Relaxed point defects in Al2AsSb (Pmm2)

Each is one defect in a periodic cell, named by the atoms that it adds and removes. Nearby atoms may have rearranged, and its site needn't be the most stable one. Unless it was free, the lattice is the bulk crystal's, which may come from another functional.

One interstitial H atom (Al40As20HSb20, charge +1), loosely relaxed in r2SCAN+rVV10:
81
Lattice="-8.3543 0 5.8796 8.3543 0 5.8796 0 21.0226 0" pbc="T T T"
Al 0.007 -0.001 0.025
Al 0.008 3.852 0.047
Al 0.006 17.166 0.047
Al -2.227 10.508 2.628
Al 2.077 10.511 2.639
Al -2.086 5.908 2.797
Al 2.105 5.929 2.785
Al -2.087 15.111 2.796
Al 2.104 15.09 2.785
Al -2.083 1.951 2.972
Al 2.095 1.953 2.972
Al -2.085 19.068 2.973
Al 2.094 19.067 2.972
Sb -4.243 10.51 4.34
H -1.659 10.512 4.261
Sb 4.087 10.509 4.347
As -4.171 1.939 4.374
As 0.006 1.94 4.373
As 4.184 1.944 4.375
Sb -4.173 5.976 4.367
Sb 0.013 5.979 4.359
Sb 4.193 6.002 4.365
Sb -4.174 15.045 4.366
Sb 0.012 15.04 4.359
Sb 4.191 15.017 4.366
As -4.173 19.08 4.375
As 0.005 19.08 4.374
As 4.183 19.076 4.376
Sb 0.138 10.51 4.462
Al -4.16 8.24 5.703
Al 4.185 8.256 5.73
Al -4.159 12.78 5.702
Al 4.184 12.763 5.731
Al 0.033 8.189 5.777
Al 0.032 12.83 5.777
Al -4.171 -0.001 5.907
Al 0.005 -0.001 5.906
Al 4.183 -0.001 5.904
Al -4.169 3.841 5.934
Al 0.009 3.843 5.93
Al 4.186 3.854 5.925
Al -4.171 17.178 5.934
Al 0.007 17.177 5.931
Al 4.184 17.165 5.926
As -6.26 -0.002 7.326
As -2.081 -0.002 7.328
As 2.094 -0.002 7.324
As -6.259 3.887 7.301
As -2.081 3.883 7.299
As 2.099 3.881 7.297
As 6.275 3.882 7.298
Sb -6.259 8.201 7.261
Sb -2.09 8.244 7.291
Sb 2.12 8.211 7.326
Sb 6.3 8.194 7.29
Sb -6.26 12.819 7.26
Sb -2.091 12.774 7.291
Sb 2.119 12.808 7.326
Sb 6.298 12.824 7.291
As -6.26 17.133 7.302
As -2.083 17.136 7.299
As 2.097 17.138 7.298
As 6.273 17.138 7.298
As 6.272 21.02 7.324
Al -2.089 5.938 8.641
Al 2.023 10.509 8.634
Al -2.091 15.081 8.64
Al 2.093 5.913 8.67
Al -2.144 10.509 8.667
Al 2.091 15.105 8.67
Al -2.081 1.954 8.853
Al 2.096 1.951 8.85
Al -2.083 19.065 8.854
Al 2.094 19.068 8.851
Sb -0.008 5.985 10.23
Sb -0.045 10.509 10.227
Sb -0.01 15.033 10.229
As 0.009 1.942 10.255
As 0.007 19.077 10.256
Al 0.014 8.246 11.573
Al 0.013 12.772 11.573

One interstitial H atom (Al40As20HSb20, charge -1), loosely relaxed in r2SCAN+rVV10:
81
Lattice="-8.3543 0 5.8796 8.3543 0 5.8796 0 21.0226 0" pbc="T T T"
Al 0.013 17.164 0.029
As 2.043 21.005 1.441
Al 2.094 5.966 2.741
Al 2.107 15.071 2.749
Al -2.14 5.931 2.797
Al -2.076 10.501 2.767
Al 2.108 10.508 2.757
Al -2.075 15.081 2.756
Al -2.051 1.967 2.879
Al 2.078 1.962 2.929
Al 2.091 19.051 2.94
Al -2.121 19.084 2.972
As -4.158 1.947 4.169
As 4.194 1.949 4.322
Sb 0.003 6.023 4.315
Sb 4.191 6.009 4.32
Sb -4.163 10.495 4.325
Sb 0.022 10.498 4.322
Sb 4.192 10.513 4.323
Sb -4.161 15.036 4.346
Sb 0.02 15.018 4.34
Sb 4.193 15.009 4.34
As 0.005 19.064 4.342
As 4.196 19.071 4.338
As -0.003 1.948 4.355
As -4.159 19.217 4.441
Sb -4.162 5.825 4.469
Al -4.163 8.191 5.646
Al 0.022 8.253 5.726
Al 4.192 8.261 5.702
Al -4.163 12.756 5.698
Al 0.018 12.75 5.699
Al 4.191 12.752 5.717
Al 4.195 0.011 5.856
Al -8.346 3.886 5.878
Al 0.025 3.886 5.878
Al 4.194 3.859 5.881
Al -4.161 17.22 5.872
Al 0.021 17.165 5.909
Al 4.194 17.161 5.898
Al 0.026 21.011 5.863
Al -4.159 0.331 6.044
Al -4.16 3.469 6.102
H -4.16 1.916 6.959
As 2.104 3.915 7.244
As 6.284 3.917 7.246
As -6.312 3.912 7.29
As -2.009 3.914 7.29
Sb -6.231 8.248 7.254
Sb -2.095 8.247 7.254
Sb 2.118 8.219 7.291
Sb 6.265 8.219 7.29
Sb -6.253 12.783 7.267
Sb -2.074 12.784 7.267
Sb 2.098 12.782 7.282
Sb 6.284 12.784 7.28
As -6.244 17.12 7.271
As -2.078 17.121 7.27
As 2.115 17.142 7.289
As 6.274 17.143 7.289
As -2.007 21.004 7.318
As 2.107 21.011 7.272
As 6.285 21.01 7.271
Al -2.063 5.966 8.623
Al -2.08 10.507 8.635
Al 2.103 10.5 8.648
Al -2.075 15.071 8.628
Al 2.108 15.08 8.635
Al 2.173 5.93 8.674
Al -2.047 1.963 8.806
Al 2.085 1.967 8.761
Al -2.055 19.051 8.818
Al 2.158 19.084 8.851
As 0.035 1.949 10.234
Sb 0.03 6.024 10.194
Sb 0.005 10.498 10.201
Sb 0.012 15.018 10.218
As 0.032 19.064 10.221
Al 0.008 8.253 11.605
Al 0.01 12.75 11.578
Al 0.012 21.011 11.742
